Relaxed structures from a DFT study of an O vacancy near the interface of Al2O3 on GaN(0001)

They can include metastable forms and reference structures, such as a clean host or a free molecule. Learned potentials proposed many of the starting structures, and made any amorphous part.

A periodic cell (Al52Ga75H4N75O78, charge +2), relaxed in r2SCAN:
284
Lattice="11.4785 0 0 -0.4415 11.47 0 -0.3313 -0.3754 23.6772" pbc="T T T"
N 7.866 5.488 0.043
N 0.782 10.06 0.024
N 8.746 2.448 0.137
N 2.534 3.981 0.06
N 4.739 6.257 0.138
N 6.948 8.545 0.145
N 6.537 0.169 0.237
N 0.334 1.671 0.197
N 10.957 4.769 0.163
N 1.684 7.046 0.248
N 3.905 9.364 0.19
N 10.039 7.819 0.292
N 9.148 10.868 0.279
Ga 5.165 1.477 0.688
Ga 2.148 2.184 0.717
Ga 7.365 3.731 0.694
Ga 10.479 2.99 0.8
Ga 4.309 4.469 0.751
Ga 1.236 5.228 0.811
Ga 9.576 5.995 0.827
Ga 6.547 6.741 0.767
Ga 3.48 7.563 0.817
Ga 0.337 8.335 0.839
Ga 5.67 9.825 0.837
Ga 2.532 10.612 0.75
Ga 10.958 11.318 0.795
Ga 8.302 0.718 0.864
Ga 8.675 9.067 0.89
N 5.185 1.44 2.666
N 2.112 2.196 2.677
N 10.504 2.963 2.74
N 7.394 3.724 2.681
N 4.307 4.486 2.708
N 1.234 5.254 2.747
N 6.527 6.779 2.726
N 2.538 10.617 2.706
N 10.953 11.364 2.737
N 8.288 0.684 2.785
N 9.611 6.007 2.766
N 3.438 7.556 2.75
N 0.354 8.32 2.769
N 8.72 9.081 2.809
N 5.647 9.851 2.767
Ga 3.432 0.93 3.347
Ga 5.638 3.213 3.34
Ga 6.507 0.18 3.373
Ga 0.354 1.685 3.366
Ga 8.725 2.478 3.379
Ga 2.552 3.97 3.369
Ga 10.946 4.743 3.394
Ga 7.836 5.495 3.368
Ga 4.761 6.269 3.362
Ga 1.676 7.036 3.396
Ga 10.058 7.798 3.396
Ga 6.953 8.56 3.408
Ga 3.868 9.35 3.373
Ga 0.793 10.102 3.403
Ga 9.178 10.874 3.401
N 6.515 0.178 5.321
N 3.426 0.932 5.308
N 0.35 1.688 5.323
N 8.738 2.467 5.334
N 5.643 3.222 5.3
N 2.543 3.979 5.327
N 10.945 4.744 5.347
N 7.847 5.513 5.32
N 4.758 6.285 5.316
N 1.666 7.035 5.344
N 10.065 7.804 5.342
N 3.865 9.349 5.325
N 0.786 10.098 5.346
N 9.184 10.876 5.349
N 6.965 8.582 5.35
Ga 5.189 1.446 5.95
Ga 4.316 4.497 5.933
Ga 11.393 -0.091 5.986
Ga 8.287 0.677 5.96
Ga 2.106 2.198 5.974
Ga 10.508 2.959 5.976
Ga 7.406 3.734 5.957
Ga 1.226 5.257 5.989
Ga 9.613 6.021 5.963
Ga 6.528 6.791 5.953
Ga 3.431 7.561 5.957
Ga 0.348 8.313 5.986
Ga 8.746 9.085 5.97
Ga 5.633 9.865 5.956
Ga 2.546 10.622 5.971
N -0.07 -0.097 7.944
N 8.288 0.668 7.917
N 5.182 1.455 7.904
N 2.1 2.204 7.944
N 10.514 2.951 7.943
N 7.414 3.739 7.914
N 4.315 4.512 7.884
N 9.612 6.023 7.915
N 6.539 6.814 7.901
N 3.423 7.568 7.914
N 0.354 8.307 7.943
N 8.768 9.086 7.922
N 5.63 9.88 7.908
N 2.539 10.626 7.926
N 1.217 5.259 7.966
Ga 8.736 2.447 8.538
Ga 5.636 3.239 8.507
Ga 2.57 3.988 8.542
Ga 7.85 5.533 8.545
Ga 4.769 6.301 8.494
Ga 6.98 8.619 8.504
Ga 3.866 9.357 8.537
Ga 6.511 0.196 8.551
Ga 3.429 0.93 8.562
Ga 0.345 1.671 8.605
Ga 10.904 4.75 8.572
Ga 1.674 7.049 8.588
Ga 10.073 7.787 8.58
Ga 0.793 10.078 8.596
Ga 9.194 10.879 8.553
N 4.785 6.324 10.429
N 6.994 8.677 10.441
N 6.478 0.243 10.518
N 3.414 0.934 10.536
N 8.734 2.447 10.489
N 5.634 3.265 10.456
N 2.6 3.99 10.521
N 10.867 4.749 10.55
N 7.827 5.545 10.512
N 10.084 7.763 10.542
N 3.856 9.369 10.49
N 9.219 10.895 10.496
N 0.343 1.648 10.619
N 1.692 7.018 10.591
N 0.808 10.023 10.566
Ga 7.409 3.738 11.026
Ga 1.203 5.207 11.039
Ga 6.527 6.878 11.042
Ga 5.156 1.527 11.127
Ga 2.117 2.218 11.125
Ga 10.469 2.942 11.128
Ga 4.375 4.572 11.082
Ga 3.483 7.582 11.094
Ga 8.785 9.122 11.059
Ga 5.633 9.912 11.066
Ga 8.286 0.657 11.169
Ga 2.54 10.614 11.17
Ga -0.515 11.276 11.247
Ga 9.542 6.036 11.268
Ga 0.348 8.248 11.268
H 8.291 0.535 12.695
O 6.612 7.391 12.81
O 7.359 3.467 12.881
O 1.006 4.943 12.875
O 3.858 7.508 12.909
O 9.092 9.013 12.894
O 5.32 9.938 12.906
O 4.808 2.051 12.969
O 1.973 2.384 13.039
O 4.75 4.782 12.966
O -0.251 10.739 13.049
O 10.43 2.993 13.081
O 9.046 6.191 13.137
O 2.565 10.896 13.068
O 0.28 7.899 13.209
Al 8.155 7.738 13.634
Al 0.625 3.381 13.757
Al 5.723 3.444 13.755
Al 5.33 8.313 13.784
Al 8.771 2.997 13.882
Al 4.03 6.091 13.946
Al 0.849 6.363 13.941
Al 4.129 10.748 13.945
Al 3.384 2.162 14.097
Al 10.565 9.257 14.051
Al 1.528 -0.17 14.212
O 8.549 1.388 14.645
O 2.452 5.985 14.749
O 0.29 1.114 14.837
O 6.951 8.658 14.842
Al 9.365 5.843 14.905
O 5.428 0.443 14.982
O -0.33 5.531 14.953
O 5.167 6.853 15.009
O 4.131 9.313 15.008
O 4.201 3.426 15.092
O 9.585 7.75 15.122
Al 10.056 0.595 15.16
O 2.973 0.784 15.17
O 6.703 3.044 15.246
O 9.094 4.071 15.216
O 9.406 10.336 15.155
O 0.627 9.921 15.305
Al 6.952 1.184 15.529
O 1.308 3.428 15.47
O 7.582 5.945 15.683
Al 7.953 9.69 15.927
Al 6.537 7.314 16.105
Al 2.227 4.928 16.167
Al 7.581 4.238 16.342
Al 4.356 0.799 16.494
Al 0.53 1.893 16.496
O 7.147 11.122 16.517
O 10.228 1.352 16.718
Al -0.306 4.938 16.673
Al 4.28 9.235 16.686
Al 4.652 3.587 16.84
Al 9.575 7.722 17.045
Al 0.46 10.168 17.032
O 6.067 1.497 17.137
O 9.752 5.945 17.053
O 7.903 8.32 17.087
O 1.097 5.751 17.16
O 5.297 7.992 17.334
O 3.453 4.788 17.407
O 3.926 10.737 17.447
O 1.185 0.491 17.498
O 3.724 2.175 17.467
O -0.125 3.345 17.537
O 6.094 4.425 17.455
O 10.581 9.111 17.502
O 8.638 3.827 17.79
Al 9.662 2.413 17.996
Al 7.109 0.455 18.053
O 1.545 9.752 18.449
O 8.499 1.211 18.739
Al 9.078 5.383 18.734
O 9.704 7.294 19.083
Al 5.05 7.64 19.077
Al 3.499 2.342 19.244
Al 2.885 5.255 19.186
O 5.829 10.867 19.209
Al 1.497 -0.132 19.267
O 2.102 3.52 19.324
Al 5.949 4.669 19.258
O 3.709 8.788 19.286
Al 10.15 9.209 19.291
Al 0.274 3.464 19.447
O 10.719 4.957 19.424
O 4.63 5.973 19.361
O 8.598 10.158 19.39
Al 4.016 10.638 19.357
O 3.228 0.568 19.519
O 10.671 2.062 19.497
O 1.685 6.602 19.496
O -0.659 10.919 19.467
Al 1.917 8.387 19.634
Al 9.823 0.448 19.703
O 4.961 3.235 19.715
O 7.582 5.234 19.736
Al -0.166 6.638 19.852
O 6.467 8.137 19.914
Al 7.016 9.759 19.885
O 0.129 8.466 20.129
O 1.576 -0.319 21.177
O 3.071 5.054 21.227
O 0.521 3.632 21.322
O 3.936 10.61 21.267
O 9.303 0.618 21.431
O 6.756 2.046 21.38
O 3.408 2.242 21.426
O 5.827 4.787 21.514
O 2.065 8.633 21.451
Al 5.311 2.945 21.629
O 8.975 3.841 21.594
O 10.759 6.283 21.572
Al 3.129 0.422 21.735
Al 7.623 5.137 21.688
O 7.994 6.931 21.728
O 4.804 7.633 21.693
O 9.96 9.229 21.677
O 7.161 9.789 21.651
Al 0.475 9.543 21.766
Al 8.366 2.119 21.936
Al 2.231 3.627 21.856
Al 4.449 5.878 21.949
Al 6.609 8.074 21.889
Al 10.602 4.504 21.983
Al 3.66 8.994 22.029
Al 9.607 7.502 22.149
Al 8.72 10.462 22.143
H 6.259 -0.232 22.895
H -0.027 1.28 22.852
H 1.347 6.697 22.905
N 5.258 2.862 23.643
N 3.093 0.507 23.658

A periodic cell (Al52Ga75H4N75O78, charge +2), relaxed in r2SCAN:
284
Lattice="11.4785 0 0 -0.4415 11.47 0 -0.3313 -0.3754 23.6772" pbc="T T T"
N 3.448 0.908 0.002
N 5.635 3.248 0.004
N 8.771 2.46 0.131
N 2.544 4.015 0.085
N 10.982 4.79 0.137
N 7.894 5.505 0.06
N 0.804 10.103 0.071
N 6.556 0.175 0.244
N 0.358 1.697 0.206
N 4.774 6.267 0.223
N 6.986 8.553 0.176
N 3.919 9.367 0.217
N 1.706 7.069 0.271
N 10.075 7.847 0.293
N 9.183 10.898 0.27
Ga 5.186 1.489 0.696
Ga 2.177 2.207 0.719
Ga 7.39 3.746 0.707
Ga 10.504 3.013 0.787
Ga 4.332 4.465 0.772
Ga 1.251 5.252 0.816
Ga 9.608 6.015 0.816
Ga 6.585 6.754 0.804
Ga 5.687 9.83 0.839
Ga 2.567 10.642 0.762
Ga 10.981 11.353 0.816
Ga 8.319 0.73 0.858
Ga 3.499 7.577 0.851
Ga 0.368 8.364 0.851
Ga 8.708 9.093 0.891
N 5.203 1.444 2.681
N 2.126 2.205 2.688
N 10.517 2.975 2.735
N 7.415 3.731 2.696
N 4.323 4.486 2.732
N 2.555 10.626 2.724
N 8.303 0.691 2.784
N 1.244 5.265 2.757
N 9.63 6.021 2.763
N 6.55 6.787 2.757
N 3.452 7.564 2.783
N 0.368 8.332 2.783
N 8.739 9.095 2.814
N 5.664 9.856 2.776
N 10.964 11.378 2.755
Ga 3.447 0.939 3.348
Ga 5.657 3.214 3.344
Ga 6.523 0.184 3.374
Ga 0.367 1.7 3.365
Ga 8.741 2.482 3.378
Ga 2.563 3.977 3.368
Ga 10.957 4.752 3.389
Ga 7.86 5.5 3.373
Ga 4.779 6.271 3.366
Ga 1.686 7.045 3.403
Ga 10.072 7.807 3.397
Ga 6.971 8.572 3.413
Ga 3.885 9.361 3.38
Ga 0.808 10.114 3.406
Ga 9.19 10.885 3.405
N 6.525 0.175 5.327
N 3.433 0.928 5.311
N 0.351 1.687 5.325
N 8.742 2.462 5.338
N 5.651 3.216 5.308
N 2.548 3.976 5.329
N 10.946 4.744 5.343
N 7.856 5.509 5.326
N 4.77 6.282 5.323
N 3.878 9.353 5.334
N 1.671 7.036 5.353
N 10.066 7.802 5.351
N 6.972 8.584 5.359
N 0.789 10.098 5.353
N 9.184 10.876 5.355
Ga 5.194 1.437 5.947
Ga 4.323 4.493 5.923
Ga 6.54 6.79 5.95
Ga 3.443 7.561 5.94
Ga 11.391 -0.093 5.978
Ga 8.289 0.674 5.965
Ga 2.111 2.19 5.961
Ga 10.51 2.958 5.966
Ga 7.41 3.732 5.954
Ga 1.228 5.25 5.973
Ga 9.616 6.016 5.962
Ga 0.349 8.313 5.982
Ga 8.747 9.086 5.972
Ga 5.643 9.866 5.965
Ga 2.551 10.62 5.965
N -0.086 -0.114 7.939
N 8.281 0.658 7.93
N 5.174 1.433 7.905
N 2.095 2.179 7.929
N 10.507 2.944 7.934
N 7.404 3.731 7.915
N 4.314 4.501 7.876
N 1.211 5.24 7.949
N 9.604 6.006 7.92
N 6.547 6.807 7.903
N 3.435 7.564 7.895
N 0.346 8.293 7.949
N 8.757 9.081 7.93
N 5.635 9.877 7.925
N 2.532 10.61 7.922
Ga 8.729 2.442 8.525
Ga 5.625 3.215 8.493
Ga 2.566 3.962 8.504
Ga 4.775 6.294 8.47
Ga 1.692 7.028 8.532
Ga 6.974 8.607 8.517
Ga 3.866 9.35 8.526
Ga 6.505 0.195 8.574
Ga 3.422 0.909 8.558
Ga 0.335 1.656 8.576
Ga 10.901 4.735 8.56
Ga 7.841 5.518 8.553
Ga 10.052 7.775 8.558
Ga 0.784 10.075 8.578
Ga 9.183 10.868 8.565
N 5.602 3.227 10.438
N 4.789 6.315 10.402
N 3.383 0.888 10.53
N 8.718 2.444 10.474
N 2.587 3.948 10.472
N 7.811 5.517 10.534
N 1.725 6.981 10.528
N 10.049 7.738 10.527
N 6.98 8.656 10.466
N 3.855 9.361 10.479
N 9.194 10.874 10.525
N 6.465 0.251 10.557
N 0.313 1.618 10.569
N 10.868 4.724 10.558
N 0.783 10.006 10.564
Ga 7.366 3.703 11.015
Ga 4.349 4.553 10.999
Ga 1.22 5.178 10.977
Ga 2.088 2.181 11.102
Ga 10.458 2.904 11.094
Ga 6.515 6.856 11.072
Ga 3.501 7.576 11.066
Ga 0.357 8.188 11.095
Ga 8.762 9.099 11.078
Ga 5.624 9.91 11.072
Ga 8.274 0.667 11.174
Ga 5.091 1.516 11.181
Ga 2.526 10.576 11.169
Ga -0.53 11.277 11.247
Ga 9.536 6.002 11.263
H 8.398 0.675 12.715
O 7.236 3.315 12.85
O 1.108 4.924 12.826
O 1.765 2.308 12.938
O 4.735 4.809 12.855
O 6.621 7.354 12.856
O 3.916 7.537 12.882
O 9.087 8.971 12.948
O 5.348 9.964 12.912
O 4.587 2.027 12.986
O 0.275 7.735 13.015
O 10.367 2.891 13.093
O 2.541 10.707 13.092
O -0.308 10.78 13.094
O 9.114 6.14 13.159
Al 5.514 3.403 13.684
Al 0.515 3.465 13.726
Al 8.168 7.642 13.707
Al 8.68 2.903 13.815
Al 5.342 8.34 13.811
Al 10.696 8.973 13.807
Al 4.041 6.078 13.859
Al 0.847 6.299 13.883
Al 4.126 10.763 13.954
Al 1.13 11.06 14.249
Al 2.941 2.301 14.287
O 2.449 6.221 14.69
O 8.441 1.338 14.811
O -0.234 5.243 14.878
Al 9.407 5.706 14.934
O 6.973 8.565 14.898
O 5.405 0.475 14.995
O 4.028 3.596 14.972
O 0.5 9.491 15.05
O 8.932 3.994 15.124
O 5.084 6.759 15.069
O 9.694 7.72 15.104
O 4.309 9.358 15.066
O 2.942 0.687 15.16
O 1.326 2.9 15.216
O 6.498 3.132 15.194
Al 9.994 0.726 15.421
Al 6.78 1.408 15.482
O 0.356 0.379 15.623
O 7.591 5.947 15.572
O 9.277 10.491 15.761
Al 6.485 7.192 16.146
Al 7.862 9.504 16.126
Al 7.459 4.277 16.251
Al -0.456 10.192 16.319
Al 2.504 6.324 16.416
Al 4.313 0.861 16.491
O 10.317 1.925 16.615
Al 0.688 2.107 16.717
Al 4.381 3.929 16.694
Al -0.027 5.2 16.695
Al 4.957 9.644 16.653
O 6.594 10.501 16.775
O 9.81 5.829 16.929
O 0.917 6.648 16.877
O 6.168 1.473 17.127
Al 9.654 7.594 17.093
O 7.951 8.072 17.13
O 3.796 2.371 17.334
O 5.944 4.579 17.338
O 5.326 8.026 17.335
O 3.289 5.178 17.396
O 0.37 3.733 17.512
O 10.597 9.045 17.515
O 3.958 10.838 17.462
O 8.465 3.885 17.749
Al 9.391 2.458 17.988
Al 6.94 0.295 18.091
O 1.372 1.413 18.197
O 8.5 0.993 18.457
Al 9.087 5.371 18.734
O 1.914 10.05 18.941
O 9.729 7.205 18.99
Al 3.467 2.408 19.109
Al 5.111 7.65 19.079
Al 5.949 4.663 19.198
Al 10.205 9.286 19.266
O 5.732 10.822 19.343
O -0.654 11.018 19.269
Al 1.514 0.067 19.36
O 10.454 2.234 19.379
Al 0.359 3.441 19.354
O 2.232 3.684 19.443
O 10.739 4.953 19.408
O 4.689 5.98 19.401
O 8.606 10.129 19.425
Al 3.734 10.556 19.353
Al 2.959 5.347 19.465
O 1.689 6.62 19.48
O 3.757 8.656 19.454
Al 9.811 0.483 19.628
O 3.369 0.743 19.697
O 4.949 3.273 19.684
O 7.571 5.224 19.726
Al 1.943 8.44 19.72
Al -0.154 6.651 19.832
O 6.514 8.127 19.958
O 0.129 8.483 20.033
Al 6.995 9.771 19.951
O 1.494 -0.158 21.26
O 6.782 2.096 21.347
O 0.543 3.588 21.287
O 3.842 10.583 21.319
O 9.31 0.65 21.36
O 3.072 5.18 21.351
O 1.993 8.618 21.547
O 3.483 2.35 21.601
Al 5.306 2.958 21.632
O 8.99 3.868 21.591
O 5.835 4.792 21.576
O 10.793 6.303 21.551
Al 3.165 0.507 21.715
Al 7.629 5.147 21.698
O 8.043 6.938 21.736
O 10.035 9.275 21.675
O 7.208 9.792 21.701
O 4.846 7.64 21.783
Al 0.504 9.647 21.83
Al 8.38 2.153 21.935
Al 2.257 3.662 21.869
Al 10.637 4.506 21.94
Al 6.642 8.076 21.922
Al 3.64 8.977 22.042
Al 4.51 5.905 22.055
Al 8.765 10.496 22.13
Al 9.656 7.526 22.151
H 6.264 -0.232 22.901
H 0.024 1.29 22.862
H 1.382 6.734 22.929

A periodic cell (Al52Ga75H4N75O78, charge +1, net moment 1 μB), relaxed in r2SCAN:
284
Lattice="11.4785 0 0 -0.4415 11.47 0 -0.3313 -0.3754 23.6772" pbc="T T T"
N 7.862 5.497 0.042
N 0.794 10.088 0.039
N 8.744 2.453 0.114
N 2.528 4.004 0.053
N 10.956 4.782 0.122
N 6.534 0.171 0.237
N 0.333 1.689 0.194
N 4.747 6.263 0.182
N 6.956 8.553 0.164
N 3.896 9.363 0.192
N 1.681 7.062 0.258
N 10.038 7.838 0.305
N 9.16 10.899 0.28
Ga 5.153 1.482 0.67
Ga 2.152 2.204 0.702
Ga 7.356 3.737 0.679
Ga 4.307 4.463 0.748
Ga 10.476 3.01 0.778
Ga 1.229 5.239 0.795
Ga 9.579 6.003 0.807
Ga 6.554 6.748 0.784
Ga 3.477 7.572 0.829
Ga 0.34 8.357 0.84
Ga 5.659 9.827 0.833
Ga 2.54 10.627 0.753
Ga 10.968 11.339 0.805
Ga 8.296 0.73 0.856
Ga 8.678 9.093 0.892
N 5.177 1.443 2.663
N 2.105 2.205 2.674
N 10.495 2.973 2.728
N 7.39 3.729 2.677
N 4.301 4.488 2.713
N 1.223 5.263 2.742
N 6.525 6.787 2.742
N 2.533 10.623 2.716
N 10.948 11.375 2.747
N 8.28 0.692 2.783
N 9.606 6.016 2.758
N 3.431 7.563 2.765
N 0.347 8.331 2.775
N 8.714 9.094 2.814
N 5.64 9.855 2.77
Ga 3.424 0.938 3.342
Ga 5.633 3.215 3.333
Ga 6.499 0.185 3.371
Ga 0.347 1.698 3.361
Ga 8.719 2.485 3.374
Ga 2.542 3.978 3.363
Ga 10.937 4.752 3.388
Ga 7.835 5.499 3.367
Ga 4.756 6.271 3.362
Ga 1.665 7.043 3.396
Ga 10.05 7.805 3.395
Ga 6.948 8.57 3.413
Ga 3.862 9.358 3.379
Ga 0.788 10.111 3.409
Ga 9.171 10.885 3.405
N 6.507 0.18 5.324
N 3.413 0.933 5.306
N 0.335 1.689 5.322
N 8.727 2.469 5.333
N 5.633 3.223 5.298
N 2.53 3.982 5.326
N 10.931 4.75 5.345
N 7.836 5.515 5.323
N 4.749 6.289 5.32
N 1.651 7.042 5.347
N 10.049 7.807 5.35
N 3.857 9.356 5.334
N 6.953 8.587 5.359
N 0.771 10.101 5.354
N 9.17 10.878 5.354
Ga 5.175 1.446 5.946
Ga 4.306 4.498 5.927
Ga 11.375 -0.089 5.993
Ga 8.277 0.679 5.966
Ga 2.092 2.197 5.97
Ga 10.497 2.962 5.974
Ga 7.394 3.737 5.958
Ga 1.212 5.261 5.986
Ga 9.598 6.024 5.971
Ga 6.519 6.795 5.959
Ga 3.419 7.565 5.953
Ga 0.33 8.317 5.995
Ga 8.73 9.089 5.984
Ga 5.623 9.869 5.97
Ga 2.531 10.626 5.975
N 8.279 0.667 7.924
N 5.16 1.45 7.898
N 2.081 2.192 7.937
N 10.503 2.951 7.938
N 7.398 3.74 7.916
N 4.304 4.512 7.878
N 9.589 6.021 7.927
N 6.526 6.815 7.912
N 3.41 7.574 7.907
N 8.741 9.086 7.941
N 5.616 9.884 7.928
N 2.513 10.622 7.929
N -0.1 -0.106 7.952
N 1.201 5.263 7.963
N 0.327 8.306 7.957
Ga 8.725 2.45 8.538
Ga 5.619 3.229 8.507
Ga 2.554 3.978 8.52
Ga 4.751 6.305 8.489
Ga 6.957 8.615 8.538
Ga 3.845 9.361 8.543
Ga 6.498 0.211 8.558
Ga 3.412 0.922 8.572
Ga 0.325 1.66 8.609
Ga 10.888 4.747 8.572
Ga 7.827 5.529 8.569
Ga 1.665 7.056 8.582
Ga 10.042 7.787 8.599
Ga 0.768 10.081 8.612
Ga 9.17 10.871 8.59
N 5.612 3.248 10.447
N 4.758 6.332 10.421
N 6.472 0.278 10.518
N 3.389 0.909 10.537
N 8.731 2.454 10.481
N 2.582 3.972 10.481
N 7.796 5.536 10.545
N 6.949 8.668 10.488
N 3.831 9.378 10.494
N 9.179 10.87 10.547
N 0.314 1.617 10.607
N 10.86 4.742 10.552
N 1.693 7.032 10.584
N 10.035 7.755 10.561
N 0.771 10.018 10.584
Ga 7.383 3.714 11.043
Ga 4.351 4.561 11.029
Ga 1.208 5.21 10.989
Ga 2.095 2.199 11.127
Ga 10.469 2.925 11.126
Ga 6.486 6.866 11.089
Ga 3.483 7.598 11.112
Ga 8.735 9.099 11.138
Ga 5.599 9.96 11.051
Ga 8.268 0.68 11.188
Ga 5.112 1.525 11.181
Ga 0.312 8.234 11.247
Ga 2.505 10.603 11.203
Ga 9.529 6.013 11.29
Ga -0.55 11.257 11.297
H 8.337 0.659 12.728
O 1.082 5.001 12.82
O 7.316 3.329 12.87
O 4.797 4.817 12.872
O 6.536 7.349 12.889
O 3.963 7.569 12.94
O 5.279 10.127 12.877
O 4.702 1.972 12.994
O 1.855 2.401 12.956
O 8.972 8.918 12.986
O 10.428 2.973 13.091
O 0.178 7.83 13.137
O -0.355 10.657 13.111
O 2.48 10.776 13.103
O 9.069 6.086 13.172
Al 5.586 3.382 13.706
Al 0.59 3.523 13.739
Al 8.108 7.559 13.728
Al 5.324 8.546 13.729
Al 8.768 2.919 13.868
Al 4.066 6.071 13.898
Al 0.875 6.388 13.895
Al 4.052 10.981 14.008
Al 10.493 9.131 14.084
Al 1.05 11.022 14.284
Al 2.971 2.341 14.356
O 2.458 6.228 14.667
O 8.61 1.344 14.822
O -0.18 5.332 14.907
O 6.848 8.51 14.919
O 5.593 0.471 15.038
O 4.13 3.598 14.961
Al 9.462 5.716 14.962
O 4.323 9.453 15.033
O 9.596 7.66 15.129
O 0.474 0.717 15.19
O 3.188 0.708 15.153
O 1.472 3.083 15.246
O 6.606 3.115 15.194
O 8.995 4.021 15.177
O 0.638 9.508 15.21
O 9.306 10.313 15.334
Al 10.19 0.546 15.37
O 4.858 6.552 15.404
Al 6.962 1.406 15.489
O 7.566 5.951 15.61
Al 7.924 9.484 16.003
Al 6.42 7.174 16.199
Al 7.48 4.272 16.279
Al 2.911 6.716 16.343
Al 4.515 0.944 16.509
Al 0.73 2.092 16.587
Al 5.024 9.704 16.607
O 10.409 1.724 16.673
Al 4.339 4.048 16.678
Al 0.154 5.337 16.68
O 1.032 6.957 16.745
Al 0.847 8.834 16.83
O 6.72 10.517 16.757
O 9.918 5.841 16.97
O 6.317 1.507 17.145
Al 9.561 7.567 17.104
O 7.911 8.108 17.129
O 3.899 2.43 17.309
O 5.938 4.591 17.364
O 3.17 5.242 17.373
O 5.356 8.123 17.377
O 10.647 8.901 17.434
O 0.332 3.78 17.483
O 4.123 10.909 17.526
O 8.521 3.865 17.756
Al 9.499 2.447 17.946
O 1.544 1.381 18.034
Al 7.09 0.294 18.06
O 1.562 9.706 18.307
O 8.587 1.022 18.51
Al 9.097 5.341 18.74
Al 3.378 2.339 19.014
O 9.679 7.174 19.035
Al 1.579 -0.073 19.066
Al 5.037 7.716 19.075
Al 10.275 9.326 19.122
Al 5.902 4.665 19.211
O -0.599 11.032 19.212
Al 0.35 3.49 19.337
Al 2.916 5.338 19.334
O 10.548 2.232 19.371
O 2.195 3.658 19.405
O 4.637 6.03 19.38
O 1.622 6.619 19.438
O 8.694 10.108 19.391
Al 4.114 10.677 19.442
O 5.921 10.873 19.386
O 10.718 4.947 19.491
O 3.728 8.852 19.465
Al 9.901 0.506 19.627
O 3.377 0.585 19.567
Al 1.931 8.427 19.632
O 4.874 3.259 19.68
O 7.552 5.201 19.716
Al -0.214 6.665 19.875
Al 7.12 9.707 19.919
O 6.468 8.13 19.954
O 0.105 8.508 20.061
O 1.584 -0.326 21.081
O 6.758 2.083 21.331
O 0.532 3.591 21.29
O 3.044 5.157 21.29
O 9.34 0.647 21.355
O 3.957 10.632 21.358
O 3.419 2.271 21.521
O 5.804 4.786 21.527
O 2.024 8.612 21.466
Al 5.265 2.936 21.566
O 8.968 3.856 21.582
O 10.779 6.323 21.592
Al 3.127 0.452 21.689
Al 7.604 5.136 21.665
O 8.014 6.929 21.73
O 10.037 9.267 21.741
O 7.258 9.76 21.675
Al 2.242 3.642 21.824
O 4.82 7.639 21.752
Al 0.481 9.581 21.771
Al 8.361 2.139 21.912
Al 10.618 4.505 21.912
Al 6.621 8.072 21.91
Al 4.469 5.896 22.002
Al 3.644 8.992 22.014
Al 8.785 10.497 22.138
Al 9.616 7.535 22.163
H -0.019 1.299 22.85
H 6.241 -0.238 22.893
H 1.353 6.719 22.915
N 5.263 2.862 23.642
N 3.076 0.513 23.652
